Relaxed structures from a DFT study of an O vacancy near the interface of HfO2/SiO2 on Si0.75Ge0.25(001) strained to Si

They can include metastable forms and reference structures, such as a clean host or a free molecule. Learned potentials proposed many of the starting structures, and made any amorphous part.

A reaction's end (Ge22H4Hf33O129Si100), relaxed in HSE06:
288
Lattice="10.8885 0 0 0 10.8885 0 1.0626 -0.3853 38.1647" pbc="T T T"
O 2.868 2.758 0.111
Si 4.069 3.856 0.241
O 8.342 8.132 0.162
Si 9.502 9.268 0.22
Si 1.62 1.743 0.348
Si 2.026 7.069 0.304
Si 4.098 9.395 0.311
Si 7.229 6.985 0.424
Si 7.52 1.802 0.513
Si 9.158 3.567 0.521
Si 0.274 8.142 1.522
Ge 2.854 0.06 1.575
Si 5.7 2.777 1.637
Si 3.095 5.51 1.649
Si 8.54 0.05 1.654
Ge 5.616 8.183 1.661
Ge 0.092 2.754 1.787
Ge 8.327 5.392 1.762
Si 4.325 1.378 2.97
Ge 1.587 4.215 3.016
Si 9.842 6.792 2.986
Si 1.547 9.522 2.999
Ge 7.052 9.616 2.999
Si 4.361 6.801 3.132
Si 9.793 1.29 3.196
Si 6.941 4.093 3.163
Si 5.646 0.046 4.403
Ge 2.963 2.743 4.384
Si 8.379 2.716 4.447
Si 2.945 8.201 4.392
Ge 8.438 8.163 4.378
Si 0.289 -0.042 4.495
Si 0.234 5.51 4.459
Si 5.68 5.476 4.542
Si 1.62 1.37 5.831
Si 7.012 1.373 5.778
Si 4.291 4.111 5.814
Si 9.769 4.096 5.803
Si 1.602 6.857 5.778
Si 4.32 9.549 5.794
Si 9.779 9.526 5.805
Si 7.075 6.832 5.854
Si 3.003 0.046 7.191
Ge 8.396 0.014 7.166
Si 0.245 2.736 7.188
Ge 5.651 2.725 7.171
Ge 2.944 5.492 7.191
Si 8.449 5.474 7.199
Ge 0.223 8.154 7.198
Si 5.694 8.201 7.196
Si 4.333 1.375 8.611
Si 9.778 1.377 8.564
Si 1.58 4.112 8.573
Ge 7.04 4.121 8.575
Si 4.359 6.825 8.582
Si 9.764 6.805 8.625
Si 7.05 9.543 8.588
Ge 1.617 9.568 8.579
Si 11.075 -0.001 9.943
Si 2.992 2.804 9.919
Si 5.736 0.038 9.959
Ge 8.4 2.706 9.997
Si 5.68 5.477 9.98
Si 11.141 5.459 9.976
Ge 3.013 8.181 10.005
Si 8.402 8.189 9.967
Si 1.599 1.403 11.141
Si 9.741 4.146 11.318
Si 7.031 6.845 11.325
Si 4.441 9.572 11.331
Si 7.038 1.336 11.444
Si 4.354 4.118 11.384
Si 1.604 6.806 11.372
Si 9.734 9.536 11.389
Ge 3.015 0.125 12.52
Ge 11.101 2.673 12.541
Si 3.042 5.545 12.739
Ge 8.385 5.514 12.749
Si 11.125 8.169 12.728
Si 8.368 -0.051 12.845
Si 5.704 2.744 12.798
Ge 5.761 8.209 12.813
Ge 1.62 4.065 13.886
Si 1.692 9.604 13.864
Si 9.799 1.337 14.043
Si 4.346 1.321 14.107
Si 7.024 4.134 14.19
Si 4.304 6.929 14.231
Si 9.787 6.864 14.185
Ge 7.133 9.483 14.481
Si 2.678 2.485 15.235
Si 10.975 5.181 15.25
Si 0.566 0.19 15.251
Si 8.74 2.966 15.317
Si 3.279 8.78 15.365
Si 5.101 10.403 15.441
Si 5.906 5.784 15.519
O 1.601 1.36 15.724
O 9.869 4.066 15.799
Si 8.381 7.787 15.911
O 7.138 6.717 16.073
H 0.857 5.762 16.368
O 8.168 2.183 16.634
O 3.052 3.288 16.59
O 11.144 10.259 16.641
O 2.443 8.666 16.809
H 5.289 -0.036 16.85
O 5.089 5.391 16.875
Si 1.202 9.356 17.619
O 6.439 3.519 18.018
Si 7.825 2.692 18.13
Si 2.551 3.352 18.122
O 9.959 5.877 18.09
O 1.032 3.962 18.228
Si 9.644 7.473 18.187
O 11.079 8.236 18.201
Si 5.276 4.613 18.269
O 9.183 3.444 18.636
O 2.608 1.865 18.727
O 3.795 4.174 18.797
Si 10.453 4.476 18.77
O 1.842 10.227 18.825
O 7.409 1.472 19.078
O 5.914 5.531 19.439
Si 1.98 0.723 19.663
O 8.929 7.748 19.674
O 11.376 1.25 20.034
O 6.589 10.068 20.101
O 10.664 4.739 20.337
Si 7.46 0.536 20.379
O 9.05 0.242 20.587
O 2.844 0.546 21.01
Si 6.338 5.164 20.957
Si 10.312 1.015 21.198
O 7.774 4.507 21.242
Si 9.148 7.972 21.281
Hf 5.946 8.785 21.432
O 5.234 4.141 21.59
O 6.323 6.644 21.642
O 10.333 8.904 21.676
O 6.998 1.206 21.763
O 3.211 5.747 21.814
O 9.981 2.405 22.036
Hf 9.674 4.459 21.954
O 4.103 8.221 22.021
O 9.254 6.564 22.146
O 7.816 8.552 22.129
O 2.807 3.137 22.319
Si 3.844 4.357 22.344
O 1.514 7.682 22.29
O 10.945 0.249 22.48
Si 2.975 7.175 22.514
O 5.364 10.249 22.715
Hf 3.083 1.018 22.916
Hf 11.526 9.211 23.24
O 11.237 4.801 23.285
Hf 7.546 6.633 23.445
O 2.53 9.943 23.423
Hf 6.529 0.844 23.659
O 4.841 1.927 23.713
O 1.527 1.804 23.847
O 3.798 4.592 23.996
O 6.435 5.012 23.966
Hf 10.384 1.529 24.095
O 8.357 1.979 24.137
O 8.817 4.869 24.072
O 3.31 7.202 24.185
O 5.844 7.607 24.175
Hf 1.796 3.816 24.312
Hf 4.397 9.184 24.262
O 11.419 7.818 24.791
Hf 10.387 6.022 24.871
O 8.69 7.433 24.911
O 10.595 10.602 24.881
O 6.175 10.152 25.032
Hf 5.007 5.916 25.129
O 3.664 0.321 25.199
Hf 7.458 3.606 25.152
O 10.963 3.056 25.399
O 1.337 5.474 25.595
O 6.532 1.675 25.662
Hf 4.497 2.182 25.842
O 2.669 2.994 26.027
O 5.545 4.003 26.069
Hf 2.116 7.308 26.147
O 3.67 8.765 26.163
O 6.661 6.265 26.471
O 3.718 6.022 26.649
O 9.746 5.992 26.746
O 8.571 9.76 26.66
Hf 6.786 -0.251 26.893
Hf 8.267 7.574 26.916
Hf 10.492 10.418 26.931
O 1.423 0.764 27.005
O 7.949 3.747 27.047
O 1.245 9.111 27.012
Hf 2.984 10.46 27.049
O 9.898 1.448 27.189
Hf 0.904 2.704 27.303
O 4.656 0.887 27.482
O 6.472 8.818 27.706
Hf 6.479 4.913 28.04
O 1.903 6.89 28.205
O 9.943 7.927 28.159
O 7.225 1.136 28.318
O 10.352 3.909 28.343
Hf 8.839 2.492 28.521
O 2.213 3.777 28.462
O 4.881 3.672 28.614
Hf 3.345 5.465 28.634
O 7.993 6.169 28.689
Hf 9.926 5.855 28.889
O 5.186 6.392 28.989
O 2.744 9.706 29.013
O 10.594 10.319 29.016
Hf 11.69 8.504 29.119
Hf 5.567 1.874 29.348
O 0.899 1.864 29.51
Hf 5.748 8.328 29.54
O 7.273 3.462 29.555
O 5.374 10.477 29.791
O 3.705 1.5 30.045
Hf 2.336 2.967 30.349
O 11.033 6.933 30.256
O 9.239 1.859 30.407
O 2.869 5.1 30.521
O 7.359 8.219 30.529
Hf 10.87 0.479 30.727
Hf 3.578 10.355 30.666
O 9.528 4.632 30.913
O 4.393 8.476 31.044
O 0.89 9.35 31.028
O 5.84 2.483 31.393
Hf 7.91 3.232 31.545
O 1.928 0.837 31.755
O 1.054 3.678 31.818
Si 10.572 4.484 32.125
Si 7.703 8.408 32.093
O 3.505 3.386 32.208
O 7.067 4.913 32.248
O 9.163 7.848 32.347
Hf 11.151 7.859 32.294
O 9.869 0.093 32.427
O 2.391 7.205 32.412
O 7.457 9.95 32.483
Hf 2.508 5.18 32.611
Si 4.819 2.591 32.667
O 7.809 1.705 32.788
O 11.233 5.805 32.761
O 3.201 9.834 32.849
O 6.503 7.585 32.911
O 4.236 1.115 33.032
Si 8.405 0.246 33.084
Si 2.731 0.467 33.142
O 4.731 5.949 33.102
Hf 4.049 7.947 33.114
O 9.778 3.576 33.243
Si 6.378 5.936 33.254
O 5.422 3.297 34.007
O 11.183 8.699 34.092
O 1.92 0.778 34.466
O 2.441 5.199 34.572
O 8.268 0.063 34.708
O 7.19 5.843 34.667
Si 9.991 3.423 34.9
O 3.418 7.608 34.971
O 11.516 2.873 35.248
O 8.805 2.489 35.432
O 9.631 4.897 35.441
O 9.267 7.452 35.415
O 3.492 2.519 35.5
Si 5.116 2.776 35.538
Si 10.762 8.124 35.53
Si 1.961 1.942 35.604
Si 8.49 6.05 35.632
Si 2.449 6.445 35.599
Si 7.815 1.23 35.726
O 6.205 1.555 35.666
O 11.832 6.969 35.885
O 5.453 3.762 36.796
O 10.826 9.19 36.786
O 1.883 1.245 37.063
O 2.864 5.882 37.069
O 7.88 5.984 37.134
O 8.127 0.775 37.234
H 5.817 9.586 37.274
H 10.708 3.618 37.364
O 4.046 7.918 37.996
